Relaxed surfaces of WMgN2 (P21/m)

Miller indices refer to the conventional cell with roughly a = 5.2 Å, b = 2.9 Å, c = 5.4 Å, beta = 108.6°. A slab's termination, or an adsorbate's site, needn't be the most stable one. Unless it was free, the lattice is the bulk crystal's, which may come from another functional.

A (10-1) slab (6 Mg, 12 N and 6 W atoms), relaxed in r2SCAN:
24
Lattice="2.9663 0 0 0 6.1249 0 0 0 25.8868" pbc="T T F"
N 0.742 5.331 7.28
Mg 2.225 3.71 7.371
N 0.742 2.11 7.451
W 2.225 0.633 7.7
W 0.742 5.53 9.496
N 2.225 0.89 9.726
Mg 0.742 2.485 9.669
N 2.225 4.046 9.719
Mg 2.225 0.941 11.825
N 0.742 2.5 11.77
N 0.742 5.489 11.759
W 2.225 3.969 12.012
W 0.742 2.862 13.875
N 2.225 1.343 14.128
N 2.225 4.331 14.117
Mg 0.742 5.891 14.061
N 0.742 2.786 16.168
Mg 2.225 4.347 16.218
N 0.742 5.941 16.161
W 2.225 1.301 16.39
W 0.742 0.074 18.187
N 2.225 4.721 18.436
Mg 0.742 3.121 18.515
N 2.225 1.501 18.607

A (111) slab (10 Mg, 20 N and 10 W atoms), relaxed in r2SCAN:
40
Lattice="5.9561 0 0 -0.2157 6.3053 0 0 0 23.4268" pbc="T T F"
N 2.293 0.544 7.285
N 2.176 3.539 7.348
Mg 0.596 5.152 7.328
N 5.227 0.686 7.389
N 5.072 3.548 7.371
Mg 3.593 5.304 7.423
W 3.645 2.163 7.641
W 0.831 1.996 7.664
W 2.035 0.685 9.486
N 3.661 2.166 9.536
N 0.576 5.307 9.451
N 0.621 2.328 9.625
Mg 5.073 3.849 9.562
Mg 2.111 3.924 9.647
N 3.527 5.524 9.617
W 5.348 0.571 9.705
W 0.414 5.661 11.557
N 2.183 0.759 11.656
Mg 3.605 2.368 11.688
Mg 0.658 2.491 11.739
N 5.079 3.945 11.675
N 5.141 0.914 11.752
N 2.081 4.1 11.771
W 3.633 5.503 11.87
W 4.872 4.288 13.722
Mg 2.152 0.936 13.78
N 3.643 2.531 13.802
N 0.52 5.641 13.81
Mg 5.146 1.01 13.865
N 0.603 2.693 13.891
W 2.228 4.174 13.941
N 3.471 5.858 13.975
W 0.618 2.696 15.786
W 3.432 2.863 15.763
N 4.992 4.173 16.038
Mg 0.454 5.86 16.004
N 2.088 1.32 16.079
N 5.147 1.311 16.055
N 1.97 4.315 16.142
Mg 3.451 6.013 16.099
